Relaxed structures from a DFT study of a vacancy of Mo beside an adatom of H in free-standing monolayer 2H-MoS2

They can include metastable forms and reference structures, such as a clean host or a free molecule. Learned potentials proposed many of the starting structures, and made any amorphous part.

A slab (HMo35S72, net moment 1 μB), relaxed in HSE06:
108
Lattice="18.902 0 0 -9.451 16.3696 0 0 0 19" pbc="T T F"
S 3.151 1.878 7.344
S -6.301 12.677 7.338
S -4.661 15.444 7.311
S 6.319 1.824 7.392
S 9.468 1.812 7.42
S 0.036 1.979 7.39
S 7.883 4.541 7.413
S 11.033 4.526 7.424
S 14.183 4.512 7.427
S -1.577 4.576 7.421
S 1.589 4.647 7.391
S 4.735 4.567 7.401
S 12.601 7.248 7.411
S -3.154 7.278 7.404
S -0.003 7.309 7.402
S 3.153 7.302 7.409
S 6.299 7.268 7.42
S 9.448 7.253 7.416
S -4.721 9.98 7.387
S -1.575 10.009 7.399
S 1.572 10.014 7.416
S 4.712 9.995 7.423
S 7.857 9.972 7.428
S 11.017 9.968 7.408
S -3.148 12.722 7.387
S 0.004 12.732 7.411
S 3.144 12.727 7.441
S 9.384 12.67 7.396
S -1.547 15.454 7.393
S 1.58 15.454 7.437
S 12.622 1.801 7.451
S 15.806 1.768 7.493
S 6.276 12.705 7.457
S 4.698 15.438 7.476
S -7.994 15.505 7.52
S 7.9 15.496 7.719
Mo 3.267 0.021 8.837
Mo 4.727 2.735 8.928
Mo 1.574 2.821 8.898
Mo -6.288 10.889 8.93
Mo -3.159 10.907 8.939
Mo 11.004 13.513 8.873
Mo -4.751 13.642 8.902
Mo -1.581 13.64 8.944
Mo -3.136 16.356 8.921
Mo 7.881 2.721 8.955
Mo 11.033 2.716 8.981
Mo 14.194 2.711 9
Mo -1.529 2.797 9.012
Mo 6.304 5.449 8.961
Mo 9.455 5.441 8.967
Mo 12.608 5.438 8.968
Mo -3.161 5.474 8.961
Mo 0.001 5.509 8.955
Mo 3.164 5.492 8.956
Mo -1.581 8.2 8.953
Mo 1.571 8.201 8.962
Mo 4.721 8.182 8.97
Mo 7.875 8.16 8.971
Mo 11.028 8.158 8.958
Mo 14.174 8.18 8.951
Mo -0.011 10.917 8.959
Mo 3.138 10.904 8.979
Mo 6.276 10.873 8.986
Mo 9.443 10.876 8.966
Mo 7.852 13.539 9.032
Mo 1.561 13.632 8.982
Mo 4.698 13.614 9.014
Mo 6.237 16.3 9.048
Mo -0.004 16.363 8.968
Mo 3.128 16.36 9.011
S -8.374 15.764 9.492
S 3.118 1.806 10.436
S 6.29 1.804 10.478
S 9.442 1.812 10.517
S 12.6 1.821 10.546
S 15.79 1.812 10.548
S -0.001 1.977 10.5
S 4.726 4.535 10.498
S 7.875 4.532 10.509
S 11.029 4.54 10.52
S 14.185 4.547 10.523
S -1.579 4.629 10.516
S 1.586 4.595 10.493
S -3.156 7.292 10.505
S -0.007 7.307 10.512
S 3.146 7.288 10.516
S 6.297 7.257 10.516
S 9.457 7.256 10.514
S 12.607 7.264 10.506
S -4.727 10.001 10.494
S -1.593 10.014 10.501
S 1.555 10.005 10.517
S 4.703 9.977 10.532
S 7.874 9.967 10.522
S 11.046 9.978 10.494
S -6.318 12.735 10.459
S -3.184 12.739 10.468
S -0.03 12.728 10.513
S 3.115 12.706 10.544
S 9.485 12.69 10.525
S 1.538 15.448 10.537
S -4.746 15.456 10.456
S -1.594 15.452 10.498
S 6.262 12.65 10.558
S 4.652 15.422 10.583
S 7.802 15.358 10.667
H 7.043 14.911 11.689

A slab (HMo35S72, charge -2, net moment 1 μB), relaxed in HSE06:
108
Lattice="18.902 0 0 -9.451 16.3696 0 0 0 19" pbc="T T F"
S 9.459 1.814 7.836
S 12.631 1.807 7.824
S 15.848 1.763 7.847
S 0.017 1.943 7.845
S 4.73 4.541 7.843
S 7.885 4.54 7.836
S 11.042 4.538 7.83
S 14.201 4.527 7.824
S -1.563 4.621 7.817
S 1.596 4.592 7.835
S -3.153 7.3 7.828
S 0 7.314 7.821
S 3.151 7.293 7.825
S 6.306 7.272 7.834
S 9.462 7.271 7.836
S 12.61 7.271 7.837
S -4.733 10.018 7.847
S -1.589 10.023 7.835
S 1.559 10.013 7.826
S 4.711 9.994 7.825
S 7.883 10.002 7.843
S -0.024 12.734 7.835
S 3.117 12.712 7.821
S 6.272 12.691 7.835
S 1.552 15.45 7.828
S 4.668 15.412 7.816
S 7.777 15.381 7.841
S -1.591 15.458 7.847
S 3.14 1.798 7.876
S 6.3 1.81 7.856
S 11.033 10.008 7.856
S -6.318 12.75 7.887
S -3.172 12.744 7.861
S 9.463 12.75 7.875
S -4.748 15.465 7.886
S -8.024 15.546 8.155
Mo 4.733 2.73 9.403
Mo 7.888 2.725 9.388
Mo 11.05 2.718 9.374
Mo 14.224 2.701 9.362
Mo -1.477 2.811 9.358
Mo 1.606 2.796 9.402
Mo 9.465 5.448 9.379
Mo 12.622 5.441 9.374
Mo -3.149 5.482 9.37
Mo 0.008 5.514 9.375
Mo 3.164 5.494 9.381
Mo 6.31 5.455 9.382
Mo -4.723 8.191 9.385
Mo -1.576 8.207 9.378
Mo 1.573 8.205 9.376
Mo 4.721 8.187 9.376
Mo 7.881 8.177 9.382
Mo 11.035 8.175 9.388
Mo -6.295 10.907 9.413
Mo -3.155 10.918 9.397
Mo -0.012 10.92 9.382
Mo 3.132 10.905 9.376
Mo 6.275 10.883 9.381
Mo 9.453 10.905 9.403
Mo -4.727 13.642 9.428
Mo -1.582 13.642 9.397
Mo 1.555 13.631 9.378
Mo 4.68 13.605 9.374
Mo 7.835 13.581 9.401
Mo 6.279 16.242 9.358
Mo -3.142 16.367 9.413
Mo -0.004 16.364 9.384
Mo 3.129 16.355 9.37
Mo 3.173 0.006 9.462
Mo 11.028 13.619 9.463
S 6.316 1.828 10.946
S 9.473 1.817 10.927
S 12.642 1.808 10.913
S 15.853 1.76 10.867
S 0.012 1.968 10.939
S 7.889 4.547 10.928
S 11.047 4.535 10.92
S 14.205 4.517 10.913
S -1.566 4.609 10.92
S 1.59 4.617 10.934
S 4.733 4.563 10.932
S -3.148 7.287 10.926
S 0.001 7.311 10.93
S 3.15 7.298 10.929
S 6.302 7.274 10.924
S 9.457 7.264 10.928
S 12.613 7.257 10.927
S -4.719 9.994 10.947
S -1.577 10.01 10.937
S 1.564 10.01 10.929
S 4.706 9.992 10.93
S 7.866 9.989 10.932
S 11.025 9.985 10.946
S -0.007 12.729 10.937
S 3.121 12.713 10.93
S 6.248 12.684 10.933
S 4.676 15.421 10.919
S 7.755 15.377 10.934
S -1.563 15.459 10.947
S 1.567 15.452 10.926
H -8.876 16.052 10.854
S 3.148 1.852 10.961
S -6.284 12.701 10.985
S -3.143 12.727 10.956
S 9.419 12.716 10.962
S -4.689 15.46 10.985
S -7.742 15.382 11.184

A slab (HMo35S72, charge +2, net moment 1 μB), relaxed in rev-vdW-DF2:
108
Lattice="19.0201 0 0 -9.5101 16.4719 0 0 0 19" pbc="T T F"
S 3.18 1.836 7.283
S 6.355 1.836 7.312
S 9.518 1.832 7.333
S 0.026 1.88 7.322
S -1.588 4.57 7.324
S 1.595 4.624 7.301
S 4.767 4.586 7.312
S 7.932 4.579 7.324
S 11.093 4.571 7.331
S 14.259 4.555 7.335
S -3.176 7.318 7.319
S -0.001 7.33 7.315
S 3.177 7.334 7.324
S 6.346 7.327 7.333
S 9.505 7.322 7.331
S 12.671 7.315 7.323
S -4.761 10.063 7.319
S -1.583 10.067 7.322
S 1.591 10.072 7.336
S 11.074 10.071 7.335
S -6.346 12.811 7.324
S -3.162 12.806 7.315
S 0.009 12.814 7.335
S -4.708 15.541 7.3
S -7.868 15.552 7.32
S -1.57 15.557 7.324
S 12.684 1.823 7.358
S 15.87 1.783 7.394
S 4.758 10.071 7.353
S 7.921 10.073 7.358
S 3.179 12.817 7.367
S 6.338 12.815 7.412
S 9.478 12.852 7.393
S 1.591 15.557 7.353
S 4.758 15.553 7.412
S 8.047 15.628 7.702
Mo 1.583 2.779 8.842
Mo -6.311 16.454 8.842
Mo 6.352 0.009 8.885
Mo 9.506 0.004 8.907
Mo 12.659 0.007 8.945
Mo 4.755 2.745 8.872
Mo 7.927 2.749 8.894
Mo 11.092 2.749 8.912
Mo 14.269 2.74 8.93
Mo -1.564 2.759 8.925
Mo 0 5.502 8.884
Mo 3.184 5.496 8.886
Mo 6.344 5.49 8.894
Mo 9.511 5.491 8.899
Mo 12.677 5.489 8.898
Mo 15.84 5.489 8.891
Mo -1.588 8.234 8.888
Mo 1.583 8.235 8.895
Mo 4.756 8.231 8.908
Mo 7.927 8.232 8.912
Mo 11.092 8.234 8.898
Mo 14.26 8.233 8.888
Mo -3.173 10.979 8.888
Mo -0.003 10.979 8.9
Mo 3.166 10.976 8.923
Mo 6.336 10.959 8.945
Mo 9.507 10.987 8.93
Mo 12.673 10.973 8.891
Mo -7.902 13.737 8.924
Mo -4.745 13.721 8.883
Mo -1.587 13.726 8.895
Mo 1.579 13.726 8.923
Mo 4.74 13.718 8.97
Mo 7.886 13.693 9.022
Mo 6.292 16.454 9.023
S 0.013 1.802 10.368
S 3.154 1.821 10.417
S 1.587 4.582 10.445
S -7.944 15.584 10.365
S -4.748 15.555 10.445
S 6.334 1.837 10.455
S 9.499 1.838 10.475
S 12.663 1.849 10.5
S 15.852 1.855 10.524
S -1.582 4.606 10.465
S 4.758 4.567 10.456
S 7.925 4.575 10.467
S 11.092 4.583 10.474
S 14.261 4.59 10.476
S -3.174 7.323 10.458
S -0.005 7.323 10.461
S 3.166 7.313 10.467
S 6.341 7.308 10.475
S 9.515 7.314 10.474
S 12.68 7.321 10.465
S 4.737 10.038 10.496
S 7.933 10.042 10.5
S -4.755 10.062 10.458
S -1.593 10.061 10.461
S 1.571 10.055 10.475
S 11.105 10.056 10.476
S 6.293 12.749 10.547
S -6.312 12.8 10.464
S -3.17 12.806 10.461
S -0.017 12.805 10.475
S 3.137 12.793 10.511
S 9.533 12.801 10.524
S 4.678 15.547 10.547
S -1.594 15.557 10.466
S 1.551 15.555 10.496
S 7.843 15.509 10.698
H 7.054 15.054 11.717

A slab (HMo35S72, charge +1), relaxed in rev-vdW-DF2:
108
Lattice="19.0201 0 0 -9.5101 16.4719 0 0 0 19" pbc="T T F"
S 3.152 1.82 7.287
S 6.342 1.826 7.325
S 9.514 1.829 7.349
S -0.012 1.932 7.3
S -1.598 4.584 7.35
S 1.587 4.631 7.32
S 4.753 4.579 7.325
S 7.924 4.575 7.338
S 11.091 4.569 7.348
S -3.173 7.326 7.338
S 0.002 7.341 7.333
S 3.177 7.34 7.34
S 6.341 7.325 7.349
S 9.502 7.32 7.348
S 12.672 7.316 7.343
S -4.752 10.062 7.338
S -1.575 10.072 7.341
S -3.152 12.803 7.334
S -7.846 15.499 7.304
S -4.706 15.531 7.321
S -1.566 15.553 7.341
S 12.688 1.824 7.376
S 15.876 1.792 7.416
S 14.259 4.558 7.354
S 1.599 10.08 7.354
S 4.766 10.079 7.37
S 7.924 10.076 7.377
S 11.077 10.07 7.354
S -6.34 12.796 7.351
S 0.019 12.817 7.355
S 3.193 12.825 7.386
S 6.359 12.83 7.434
S 9.49 12.853 7.418
S 1.601 15.56 7.37
S 4.781 15.564 7.433
S 8.098 15.656 7.726
Mo 1.542 2.763 8.836
Mo -6.347 16.426 8.837
Mo 6.354 0.001 8.9
Mo 9.51 0.002 8.923
Mo 4.735 2.734 8.877
Mo 7.916 2.745 8.906
Mo 11.089 2.747 8.927
Mo 14.268 2.745 8.95
Mo -0.003 5.516 8.899
Mo 3.178 5.503 8.9
Mo 6.335 5.483 8.906
Mo 9.504 5.487 8.913
Mo 12.674 5.488 8.915
Mo 15.834 5.504 8.911
Mo -1.584 8.242 8.908
Mo 1.587 8.242 8.913
Mo 4.756 8.235 8.923
Mo 7.924 8.229 8.927
Mo 11.09 8.232 8.916
Mo 14.263 8.235 8.906
Mo -3.164 10.979 8.908
Mo 0.006 10.985 8.919
Mo 3.175 10.984 8.94
Mo 12.683 10.961 8.912
Mo -4.735 13.711 8.9
Mo -1.579 13.725 8.913
Mo 1.59 13.73 8.94
Mo 12.669 0.009 8.962
Mo -1.564 2.772 8.955
Mo 6.342 10.967 8.962
Mo 9.511 10.984 8.951
Mo -7.891 13.731 8.958
Mo 4.755 13.726 8.987
Mo 7.912 13.71 9.042
Mo 6.32 16.468 9.041
S 3.119 1.801 10.404
S -0.014 1.858 10.43
S 1.584 4.575 10.446
S -7.908 15.53 10.432
S -4.756 15.557 10.447
S 6.317 1.832 10.464
S 9.492 1.836 10.487
S 12.662 1.85 10.515
S 15.85 1.864 10.546
S -1.591 4.628 10.482
S 4.744 4.555 10.463
S 7.915 4.57 10.477
S 11.086 4.581 10.487
S 14.258 4.593 10.494
S -3.172 7.333 10.478
S 0 7.331 10.479
S 3.167 7.316 10.482
S 6.336 7.302 10.487
S 9.511 7.31 10.488
S 12.679 7.32 10.48
S 4.744 10.043 10.512
S 7.932 10.04 10.516
S -4.746 10.058 10.478
S -1.584 10.067 10.48
S 1.58 10.062 10.493
S 11.107 10.051 10.494
S -6.296 12.779 10.483
S -3.161 12.806 10.48
S -0.006 12.809 10.493
S 3.151 12.801 10.526
S 9.539 12.794 10.548
S -1.59 15.557 10.482
S 1.56 15.559 10.512
S 6.31 12.762 10.561
S 4.697 15.556 10.56
S 7.87 15.525 10.72
H 7.056 15.056 11.713

A slab (HMo35S72, net moment 1 μB), relaxed in r2SCAN+rVV10:
108
Lattice="19.0338 0 0 -9.5169 16.4837 0 0 0 19" pbc="T T F"
S 3.184 1.893 7.334
S -6.339 12.771 7.325
S -4.695 15.562 7.303
S 6.367 1.843 7.384
S 9.537 1.831 7.412
S 12.713 1.82 7.443
S 0.037 1.976 7.386
S 14.285 4.55 7.42
S -1.585 4.606 7.415
S 4.772 4.603 7.395
S 7.942 4.579 7.406
S 11.113 4.564 7.417
S 1.604 4.675 7.383
S -3.172 7.332 7.397
S 6.346 7.325 7.413
S 9.517 7.311 7.409
S 12.692 7.305 7.403
S 0.001 7.361 7.395
S 3.178 7.355 7.402
S 7.916 10.05 7.42
S 11.096 10.046 7.399
S -4.751 10.054 7.379
S -1.583 10.082 7.391
S 1.586 10.087 7.408
S 4.748 10.07 7.416
S -3.166 12.817 7.377
S 0.007 12.826 7.402
S 3.168 12.82 7.433
S 6.32 12.799 7.448
S 9.454 12.77 7.385
S -1.556 15.569 7.385
S 1.594 15.567 7.428
S 15.917 1.787 7.483
S -8.029 15.612 7.49
S 4.736 15.553 7.469
S 7.955 15.601 7.701
Mo 3.289 0.037 8.836
Mo 1.592 2.833 8.898
Mo 4.763 2.759 8.93
Mo -6.33 10.972 8.929
Mo -3.178 10.989 8.938
Mo 11.091 13.615 8.869
Mo -4.78 13.744 8.899
Mo -1.589 13.741 8.943
Mo -3.155 16.476 8.921
Mo 9.516 -0.001 8.968
Mo 7.94 2.746 8.956
Mo 11.113 2.741 8.981
Mo 14.297 2.736 9.001
Mo -1.535 2.809 9.01
Mo -3.179 5.515 8.962
Mo 0.006 5.545 8.955
Mo 3.189 5.533 8.957
Mo 6.351 5.492 8.962
Mo 9.524 5.485 8.968
Mo 12.699 5.482 8.969
Mo -4.757 8.242 8.951
Mo 4.756 8.244 8.971
Mo 7.933 8.225 8.972
Mo 11.108 8.223 8.958
Mo -1.588 8.26 8.954
Mo 1.585 8.26 8.962
Mo -0.008 10.998 8.959
Mo 3.163 10.985 8.979
Mo 6.323 10.956 8.987
Mo 9.512 10.964 8.966
Mo 7.902 13.649 9.026
Mo 1.574 13.733 8.981
Mo 4.734 13.714 9.013
Mo 6.287 16.427 9.048
Mo 3.152 16.481 9.01
S -8.437 15.881 9.466
S 3.145 1.82 10.448
S 6.339 1.821 10.487
S 9.511 1.83 10.525
S 0.006 1.973 10.503
S 1.601 4.623 10.501
S 4.762 4.572 10.508
S 7.933 4.57 10.519
S 11.109 4.577 10.529
S 14.287 4.584 10.533
S -1.586 4.656 10.523
S -3.174 7.347 10.514
S 3.17 7.342 10.525
S 6.345 7.314 10.525
S 9.526 7.314 10.523
S 12.698 7.321 10.515
S -0.003 7.359 10.519
S 7.934 10.046 10.53
S -4.757 10.077 10.502
S -1.601 10.089 10.508
S 1.568 10.079 10.525
S 4.739 10.052 10.541
S 11.125 10.058 10.502
S -6.358 12.835 10.463
S -3.203 12.834 10.475
S -0.027 12.822 10.52
S 9.551 12.796 10.526
S -4.781 15.571 10.459
S -1.602 15.565 10.505
S 1.553 15.561 10.545
S 12.691 1.839 10.554
S 15.901 1.829 10.557
S 6.309 12.748 10.565
S 3.14 12.801 10.551
S 4.689 15.538 10.587
S 7.864 15.48 10.678
H 7.097 15.029 11.697

A slab (HMo35S72, net moment 1 μB), relaxed in rev-vdW-DF2:
108
Lattice="19.0201 0 0 -9.5101 16.4719 0 0 0 19" pbc="T T F"
S 3.128 1.803 7.303
S 6.334 1.823 7.33
S -0.004 1.956 7.297
S -1.598 4.593 7.346
S 1.587 4.649 7.315
S 4.747 4.573 7.329
S 7.92 4.572 7.344
S -3.172 7.331 7.335
S 3.179 7.346 7.342
S 12.672 7.317 7.346
S 0.003 7.352 7.331
S -4.75 10.063 7.339
S -1.572 10.076 7.34
S -3.146 12.8 7.336
S -7.836 15.497 7.318
S -4.696 15.521 7.322
S -1.562 15.551 7.344
S 9.512 1.827 7.354
S 12.686 1.821 7.377
S 15.877 1.797 7.409
S 11.089 4.568 7.352
S 14.259 4.557 7.355
S 6.339 7.324 7.355
S 9.501 7.32 7.354
S 1.602 10.085 7.355
S 4.767 10.082 7.375
S 7.921 10.075 7.382
S 11.076 10.07 7.361
S -6.337 12.795 7.356
S 0.023 12.818 7.356
S 3.194 12.825 7.388
S 6.364 12.833 7.435
S 9.497 12.846 7.419
S 1.604 15.558 7.373
S 4.785 15.562 7.431
S 8.128 15.672 7.755
Mo 1.522 2.794 8.836
Mo -6.334 16.392 8.846
Mo 9.513 -0.001 8.926
Mo 4.726 2.728 8.879
Mo 7.912 2.741 8.909
Mo 11.089 2.745 8.929
Mo 14.265 2.742 8.947
Mo -1.582 2.787 8.948
Mo -3.183 5.51 8.908
Mo -0.002 5.529 8.896
Mo 3.175 5.509 8.9
Mo 6.33 5.481 8.909
Mo 9.502 5.485 8.917
Mo 12.675 5.488 8.916
Mo -4.755 8.236 8.907
Mo -1.583 8.248 8.905
Mo 1.588 8.249 8.913
Mo 4.756 8.239 8.926
Mo 7.922 8.229 8.933
Mo 11.091 8.23 8.919
Mo -3.16 10.978 8.909
Mo 0.008 10.986 8.919
Mo 3.176 10.986 8.943
Mo 12.69 10.96 8.916
Mo -4.726 13.707 8.904
Mo -1.573 13.723 8.915
Mo 1.592 13.729 8.942
Mo -3.153 16.467 8.903
Mo 12.673 0.007 8.963
Mo 6.342 10.97 8.967
Mo 9.507 10.979 8.956
Mo -7.894 13.705 8.963
Mo 4.754 13.726 8.988
Mo 7.919 13.713 9.043
Mo 6.328 16.466 9.034
S 3.094 1.791 10.395
S -0.013 1.895 10.429
S 1.58 4.593 10.449
S -7.876 15.516 10.444
S 6.307 1.828 10.464
S 9.491 1.834 10.488
S 12.665 1.847 10.515
S 15.859 1.871 10.538
S 4.736 4.549 10.463
S -1.59 4.636 10.477
S 7.911 4.567 10.479
S 11.087 4.58 10.488
S 14.261 4.591 10.49
S -3.17 7.335 10.477
S 0 7.339 10.478
S 3.166 7.321 10.483
S 6.333 7.301 10.49
S 9.51 7.308 10.491
S 12.682 7.319 10.481
S 4.745 10.047 10.515
S 7.929 10.041 10.521
S 11.108 10.05 10.496
S -4.742 10.057 10.48
S -1.581 10.067 10.481
S 1.581 10.065 10.494
S -6.291 12.776 10.488
S -3.154 12.802 10.482
S -0.002 12.809 10.495
S 3.154 12.802 10.528
S -4.742 15.546 10.457
S -1.586 15.554 10.484
S 1.566 15.559 10.513
S 6.315 12.769 10.564
S 9.548 12.791 10.552
S 4.708 15.558 10.56
S 7.895 15.539 10.704
H 7.085 15.074 11.703

A slab (HMo35S72, charge -1), relaxed in rev-vdW-DF2:
108
Lattice="19.0201 0 0 -9.5101 16.4719 0 0 0 19" pbc="T T F"
S 6.316 1.82 7.339
S -0.001 1.948 7.338
S 4.734 4.559 7.339
S 7.911 4.568 7.345
S 1.58 4.653 7.328
S -3.17 7.332 7.336
S 3.177 7.347 7.343
S 9.499 7.317 7.35
S 12.674 7.317 7.344
S 0.002 7.355 7.334
S -4.746 10.061 7.335
S -1.568 10.076 7.337
S 1.603 10.086 7.348
S -3.139 12.797 7.333
S 0.027 12.817 7.348
S -7.827 15.498 7.338
S -4.691 15.515 7.327
S -1.559 15.55 7.343
S 3.086 1.782 7.355
S 9.505 1.827 7.352
S 12.684 1.823 7.372
S 15.875 1.812 7.4
S -1.595 4.595 7.358
S 11.087 4.568 7.35
S 14.26 4.561 7.357
S 6.334 7.318 7.352
S 4.768 10.084 7.365
S 7.92 10.072 7.371
S 11.08 10.069 7.357
S -6.329 12.793 7.358
S 3.197 12.827 7.375
S 6.371 12.837 7.418
S 9.506 12.839 7.399
S 1.607 15.559 7.365
S 4.792 15.57 7.417
S 8.139 15.681 7.749
Mo 4.712 2.72 8.896
Mo 7.905 2.737 8.911
Mo 11.086 2.744 8.925
Mo 14.259 2.742 8.945
Mo 1.491 2.825 8.882
Mo -3.182 5.517 8.912
Mo -0.002 5.542 8.908
Mo 3.171 5.516 8.907
Mo 6.322 5.477 8.911
Mo 9.498 5.484 8.914
Mo 12.672 5.489 8.914
Mo -4.753 8.238 8.906
Mo 4.756 8.244 8.921
Mo 7.919 8.228 8.925
Mo 11.09 8.229 8.914
Mo -1.582 8.253 8.906
Mo 1.588 8.257 8.912
Mo -6.323 10.958 8.912
Mo -3.154 10.976 8.906
Mo 0.013 10.989 8.914
Mo 3.179 10.99 8.933
Mo 9.504 10.976 8.944
Mo -4.712 13.7 8.907
Mo -1.565 13.719 8.911
Mo 1.597 13.729 8.932
Mo -6.319 16.349 8.883
Mo -3.148 16.46 8.906
Mo 0.007 16.469 8.921
Mo 12.676 0.006 8.953
Mo 15.848 0.004 9.02
Mo -1.608 2.791 8.957
Mo 6.343 10.974 8.953
Mo -7.9 13.683 8.955
Mo 4.758 13.728 8.971
Mo 7.932 13.72 9.021
S 3.073 1.774 10.415
S 6.303 1.822 10.469
S 9.49 1.831 10.484
S 12.662 1.843 10.51
S 15.852 1.875 10.538
S -0.009 1.951 10.472
S 4.729 4.547 10.47
S -1.594 4.641 10.485
S 1.578 4.63 10.475
S 7.907 4.565 10.477
S 11.084 4.579 10.484
S 14.258 4.591 10.488
S -3.17 7.34 10.478
S 3.168 7.333 10.482
S 6.33 7.303 10.484
S 9.507 7.309 10.484
S 12.68 7.321 10.477
S 0 7.354 10.482
S 7.927 10.043 10.51
S -4.739 10.058 10.478
S -1.576 10.072 10.479
S 1.587 10.074 10.489
S 4.75 10.057 10.505
S 11.105 10.051 10.487
S -6.289 12.772 10.484
S -3.142 12.795 10.481
S 0.007 12.81 10.489
S 3.162 12.807 10.516
S 6.326 12.78 10.544
S 9.551 12.788 10.539
S -7.829 15.493 10.469
S -4.712 15.524 10.474
S -1.575 15.549 10.481
S 1.574 15.557 10.504
S 4.721 15.559 10.544
S 7.922 15.554 10.671
H 7.115 15.088 11.673

A slab (HMo35S72, charge -2, net moment 1 μB), relaxed in rev-vdW-DF2:
108
Lattice="19.0201 0 0 -9.5101 16.4719 0 0 0 19" pbc="T T F"
S 3.08 1.777 7.391
S 6.311 1.818 7.369
S 9.502 1.826 7.378
S 12.682 1.825 7.393
S 15.861 1.819 7.408
S -0.021 1.955 7.363
S -1.601 4.619 7.376
S 1.575 4.642 7.36
S 4.73 4.556 7.369
S 7.91 4.567 7.374
S 11.088 4.57 7.378
S 14.263 4.572 7.384
S -3.168 7.339 7.368
S 3.173 7.344 7.37
S 6.332 7.316 7.378
S 9.502 7.317 7.379
S 12.678 7.32 7.378
S 0.002 7.357 7.364
S -4.738 10.06 7.369
S -1.567 10.077 7.369
S 1.601 10.085 7.374
S 4.765 10.081 7.385
S 7.922 10.07 7.394
S 11.091 10.066 7.385
S -6.312 12.777 7.379
S -3.138 12.795 7.365
S 0.024 12.816 7.375
S 3.193 12.825 7.394
S 6.367 12.833 7.421
S 9.507 12.825 7.411
S -7.832 15.478 7.369
S -4.704 15.515 7.362
S -1.564 15.548 7.371
S 1.602 15.557 7.384
S 4.787 15.568 7.42
S 8.106 15.661 7.694
Mo 4.709 2.719 8.928
Mo 7.903 2.735 8.938
Mo 11.084 2.743 8.948
Mo 1.488 2.816 8.922
Mo -3.179 5.527 8.944
Mo -0.005 5.544 8.936
Mo 3.168 5.516 8.934
Mo 6.32 5.476 8.938
Mo 9.497 5.483 8.942
Mo 12.674 5.491 8.944
Mo -4.748 8.24 8.941
Mo 4.754 8.244 8.945
Mo 7.917 8.227 8.949
Mo 11.092 8.23 8.945
Mo -1.58 8.256 8.939
Mo 1.588 8.259 8.94
Mo -6.313 10.955 8.945
Mo -3.15 10.976 8.94
Mo 0.015 10.99 8.943
Mo -4.711 13.695 8.938
Mo -1.564 13.718 8.941
Mo -6.328 16.352 8.924
Mo -3.149 16.457 8.935
Mo 0.007 16.466 8.945
Mo 12.676 0 8.967
Mo 15.84 0.015 9.013
Mo 14.259 2.749 8.962
Mo -1.611 2.804 8.956
Mo 3.178 10.99 8.954
Mo 6.339 10.978 8.968
Mo 9.51 10.973 8.964
Mo -7.889 13.674 8.96
Mo 1.596 13.729 8.954
Mo 4.761 13.73 8.979
Mo 7.935 13.709 9.015
S 3.075 1.776 10.455
S 6.302 1.819 10.498
S 9.491 1.828 10.508
S 12.666 1.838 10.525
S -0.017 1.928 10.477
S 15.854 1.869 10.542
S 4.727 4.548 10.497
S -1.594 4.635 10.513
S 1.576 4.628 10.502
S 7.906 4.564 10.503
S 11.084 4.575 10.51
S 14.26 4.591 10.514
S -3.166 7.343 10.513
S 3.168 7.334 10.509
S 6.328 7.305 10.509
S 9.505 7.311 10.51
S 12.681 7.321 10.508
S 0.002 7.354 10.512
S 7.925 10.049 10.526
S -4.733 10.058 10.514
S -1.57 10.074 10.511
S 1.591 10.076 10.516
S 4.751 10.061 10.525
S 11.106 10.053 10.516
S -6.293 12.773 10.515
S -3.14 12.797 10.513
S 0.012 12.812 10.516
S 3.17 12.811 10.531
S 9.545 12.793 10.545
S -7.847 15.493 10.482
S -4.714 15.523 10.504
S -1.574 15.549 10.509
S 1.579 15.556 10.524
S 6.334 12.79 10.551
S 4.734 15.563 10.55
S 7.952 15.572 10.634
H 7.144 15.107 11.64
